Relaxed structures: Sc3Si5 on In2AsP(001)

The contact is strained to fit the semiconductor's face, in one or more orientations, and the learned potential PET-MAD chose the terminations. DFT then relaxed each cell, with the semiconductor's middle held.

A periodic cell with two interfaces (As20In36P20Sc29Si38), relaxed in r2SCAN:
143
Lattice="4.2473 4.2479 0 -8.4947 8.4958 0 1.384 1.7764 44.4494" pbc="T T T"
As -2.124 4.248 1.5
As 2.124 4.248 1.5
As -6.371 8.496 1.5
As -2.124 8.496 1.5
In -2.124 6.372 3.049
In 2.124 6.372 3.049
In -6.371 10.62 3.049
In -2.124 10.62 3.049
P 0 2.124 4.501
P -4.247 6.372 4.501
P 0 6.372 4.501
P -4.247 10.62 4.501
In 0 4.248 5.954
In -4.247 8.496 5.954
In 0 8.496 5.954
In -4.247 12.744 5.954
As -2.124 4.248 7.501
As 2.124 4.248 7.501
As -6.371 8.496 7.501
As -2.124 8.496 7.501
In -2.14 6.376 9.023
In -2.149 10.607 9.041
In 2.171 6.36 9.077
In -6.368 10.639 9.057
P -4.258 6.324 10.461
P -0.019 6.365 10.459
P -4.25 10.623 10.526
P 0.05 2.141 10.566
In -4.358 8.444 11.893
In -0.034 8.44 11.926
In -0.104 4.311 12.007
In -4.045 12.736 12.008
As 2.211 4.499 13.366
As -2.262 8.304 13.494
As -2.258 4.29 13.754
As -6.283 8.236 13.76
Sc -0.773 10.219 14.631
Si 2.539 6.397 14.791
Sc -4.4 9.463 15.276
Sc 0.92 3.474 15.393
Sc -1.631 6.473 15.367
Si 0.754 6.094 16.586
Si -2.1 8.909 16.729
Si -5 11.734 16.717
Si -3.82 7.221 16.805
Si -6.599 10.049 16.999
Si -0.926 4.46 17.088
Sc -2.252 11.629 17.324
Sc 3.453 5.982 17.398
Sc 0.619 8.798 17.418
Sc 1.315 3.811 18.762
Sc -1.53 6.653 18.812
Sc -4.386 9.504 18.757
Si 1.258 6.597 18.899
Si -4.4 12.255 18.947
Si -1.596 9.447 18.952
Si -4.215 6.824 19.296
Si -1.383 3.966 19.414
Si -7.046 9.629 19.379
Si 0.232 5.546 20.741
Sc 3.278 5.793 20.722
Si -5.473 11.24 20.75
Si -2.622 8.406 20.793
Sc 0.402 8.639 20.772
Sc -2.382 11.425 20.765
Si -1.365 3.954 22.041
Si -7.05 9.644 22.037
Si -4.28 6.737 22.242
Si 1.259 6.617 22.576
Sc -4.414 9.516 22.643
Si -4.384 12.269 22.577
Sc 1.318 3.845 22.701
Sc -1.494 6.605 22.661
Si -1.686 9.34 22.828
Sc 3.443 5.955 24.193
Si -0.894 4.476 24.33
Si -3.4 7.644 24.338
Sc 0.572 8.854 24.299
Si -6.525 10.146 24.319
Sc -2.172 11.599 24.301
Si 0.719 6.096 24.807
Si -4.904 11.762 24.842
Si -1.804 9.239 25.857
Si 2.33 7.573 26.138
Sc 1.157 3.662 26.173
Sc -1.627 6.544 26.235
Si -4.432 6.604 26.184
Si -3.323 13.399 26.176
Sc -4.531 9.384 26.261
Si -4.97 11.731 27.513
Si 0.767 6.047 27.662
Sc 0.521 8.712 27.831
Si -0.895 4.482 27.91
Sc -2.343 11.585 27.991
Sc 3.423 5.936 28.129
Si -6.623 10.13 28.14
Si -2.191 8.866 28.243
Si -3.849 7.185 28.376
Sc 1.353 3.906 29.603
Sc -1.512 6.5 29.702
Sc -4.612 9.597 29.795
P -4.449 12.311 29.792
Si 1.143 6.736 29.947
P -1.267 3.775 30.006
Sc -0.901 9.994 30.509
P -2.456 12.177 30.722
P -2.85 8.287 31.225
In 1.351 2.108 32.016
In 1.419 5.282 32.347
In -2.794 5.796 32.399
In -2.94 10.383 32.773
As 3.548 6.017 33.794
As -0.66 5.981 33.919
As -5.205 10.346 33.964
As -0.66 10.304 34.024
In -0.752 3.847 35.453
In 3.513 3.992 35.482
In -0.736 8.098 35.486
In -4.984 8.224 35.512
P 1.384 3.9 36.948
P -2.863 8.148 36.948
P 1.384 8.148 36.948
P -2.863 12.396 36.948
In 1.384 1.776 38.402
In -2.863 6.024 38.402
In 1.384 6.024 38.402
In -2.863 10.272 38.402
As -0.74 6.024 39.949
As 3.508 6.024 39.949
As -4.987 10.272 39.949
As -0.74 10.272 39.949
In -0.74 3.9 41.497
In 3.508 3.9 41.497
In -4.987 8.148 41.497
In -0.74 8.148 41.497
P 1.384 3.9 42.949
P -2.863 8.148 42.949
P 1.384 8.148 42.949
P -2.863 12.396 42.949
In 1.384 1.776 44.403
In -2.863 6.024 44.403
In 1.384 6.024 44.403
In -2.863 10.272 44.403
